Relaxed surfaces of InTi3 (P63/mmc)

Miller indices refer to the conventional cell with roughly a = 5.8 Å, c = 4.7 Å. A slab's termination, or an adsorbate's site, needn't be the most stable one. Unless it was free, the lattice is the bulk crystal's, which may come from another functional.

A (0001) slab (6 In and 18 Ti atoms), relaxed in PBEsol:
24
Lattice="5.8361 0 0 -2.918 5.0542 0 0 0 26.5352" pbc="T T F"
In 0 3.369 7.165
Ti 1.504 0.868 7.473
Ti 4.332 0.868 7.473
Ti 2.918 3.318 7.473
Ti 0 1.669 9.643
Ti -1.473 4.22 9.643
Ti 1.473 4.22 9.643
In 2.918 1.685 9.8
In 0 3.369 12.05
Ti 1.434 0.828 12.116
Ti 4.402 0.828 12.116
Ti 2.918 3.398 12.116
Ti 0 1.656 14.419
Ti -1.484 4.226 14.419
Ti 1.484 4.226 14.419
In 2.918 1.685 14.485
In 0 3.369 16.735
Ti 1.445 0.834 16.892
Ti 4.391 0.834 16.892
Ti 2.918 3.386 16.892
Ti 0 1.736 19.062
Ti -1.414 4.186 19.062
Ti 1.414 4.186 19.062
In 2.918 1.685 19.37

A (10-10) slab (6 In and 18 Ti atoms), relaxed in PBEsol:
24
Lattice="4.7341 0 0 0 5.8361 0 0 0 28.1779" pbc="T T F"
In 3.551 0 7.283
Ti 3.551 2.918 7.402
Ti 1.184 1.525 8.229
Ti 1.184 4.311 8.229
Ti 3.551 1.503 9.867
Ti 3.551 4.333 9.867
In 1.184 0 10.693
Ti 1.184 2.918 10.722
Ti 3.551 0 12.404
In 3.551 2.918 12.424
Ti 1.184 1.429 13.247
Ti 1.184 4.407 13.247
Ti 3.551 1.429 14.931
Ti 3.551 4.407 14.931
Ti 1.184 0 15.774
In 1.184 2.918 15.753
In 3.551 0 17.485
Ti 3.551 2.918 17.455
Ti 1.184 1.503 18.311
Ti 1.184 4.333 18.311
Ti 3.551 1.525 19.949
Ti 3.551 4.311 19.949
Ti 1.184 2.918 20.776
In 1.184 0 20.894

A (20-21) slab (10 In and 30 Ti atoms), relaxed in PBEsol:
40
Lattice="5.8361 0 0 2.918 10.7327 0 0 0 24.0223" pbc="T T F"
In 2.918 0.34 7.246
Ti 5.836 0.287 7.473
Ti 4.428 5.645 7.509
Ti 7.244 5.645 7.509
In 2.918 8.119 7.586
Ti 1.377 2.732 7.806
Ti 4.459 2.732 7.806
Ti 5.836 8.105 7.875
Ti 4.371 9.817 9.545
Ti 7.301 9.817 9.545
In 2.918 4.441 9.607
Ti 5.836 4.466 9.584
Ti 2.918 1.563 9.944
Ti 4.376 6.922 9.938
Ti 7.296 6.922 9.938
In 5.836 1.568 10.021
Ti 1.508 3.244 11.837
Ti 4.328 3.244 11.837
In 2.918 8.607 11.809
Ti 5.836 8.601 11.761
Ti 1.508 0.348 12.186
Ti 4.328 0.348 12.186
In 5.836 5.718 12.213
Ti 2.918 5.724 12.261
In 5.836 2.024 14.001
Ti 2.918 2.03 14.078
Ti 4.378 7.403 14.085
Ti 7.294 7.403 14.085
Ti 2.918 9.859 14.438
In 5.836 9.884 14.415
Ti 1.453 4.508 14.477
Ti 4.383 4.508 14.477
Ti 2.918 6.22 16.148
Ti 1.377 0.861 16.216
Ti 4.459 0.861 16.216
In 5.836 6.207 16.436
Ti 5.836 3.306 16.55
Ti 4.326 8.68 16.514
Ti 7.346 8.68 16.514
In 2.918 3.253 16.777

A (30-31) slab (14 In and 42 Ti atoms), relaxed in PBEsol:
56
Lattice="5.8361 0 0 2.918 15.0748 0 0 0 25.0169" pbc="T T F"
In 5.836 2.274 7.308
Ti 4.394 14.862 7.522
Ti 7.278 14.862 7.522
Ti 2.918 2.103 7.661
In 2.918 9.591 7.951
Ti 5.836 9.551 8.201
Ti 4.456 12.027 8.216
Ti 7.216 12.027 8.216
In 5.836 6.649 8.734
Ti 2.918 6.764 8.922
Ti 1.489 4.121 9.031
Ti 4.347 4.121 9.031
Ti 5.836 14.007 9.736
Ti 1.414 1.357 9.826
Ti 4.422 1.357 9.826
In 2.918 13.931 9.78
Ti 4.374 8.634 10.383
Ti 7.298 8.634 10.383
Ti 2.918 11.132 10.498
In 5.836 11.169 10.557
Ti 1.496 5.827 11.202
Ti 4.34 5.827 11.202
Ti 2.918 3.267 11.318
In 5.836 3.328 11.388
Ti 4.336 13.079 12.138
Ti 7.336 13.079 12.138
In 2.918 0.508 12.226
Ti 5.836 0.505 12.254
Ti 2.918 7.791 12.763
In 5.836 7.788 12.791
Ti 4.336 10.292 12.879
Ti 7.336 10.292 12.879
In 2.918 4.969 13.629
Ti 5.836 5.03 13.699
Ti 1.422 2.47 13.815
Ti 4.414 2.47 13.815
Ti 2.918 12.239 14.519
In 5.836 12.202 14.46
Ti 4.374 14.737 14.634
Ti 7.298 14.737 14.634
Ti 1.504 6.94 15.191
Ti 4.332 6.94 15.191
In 2.918 9.441 15.237
Ti 5.836 9.364 15.281
Ti 1.429 4.176 15.986
Ti 4.407 4.176 15.986
Ti 5.836 1.532 16.095
In 2.918 1.648 16.283
Ti 4.456 11.345 16.8
Ti 7.216 11.345 16.8
Ti 5.836 13.821 16.816
In 2.918 13.78 17.066
Ti 5.836 6.193 17.356
Ti 4.394 8.509 17.495
Ti 7.278 8.509 17.495
In 2.918 6.022 17.709
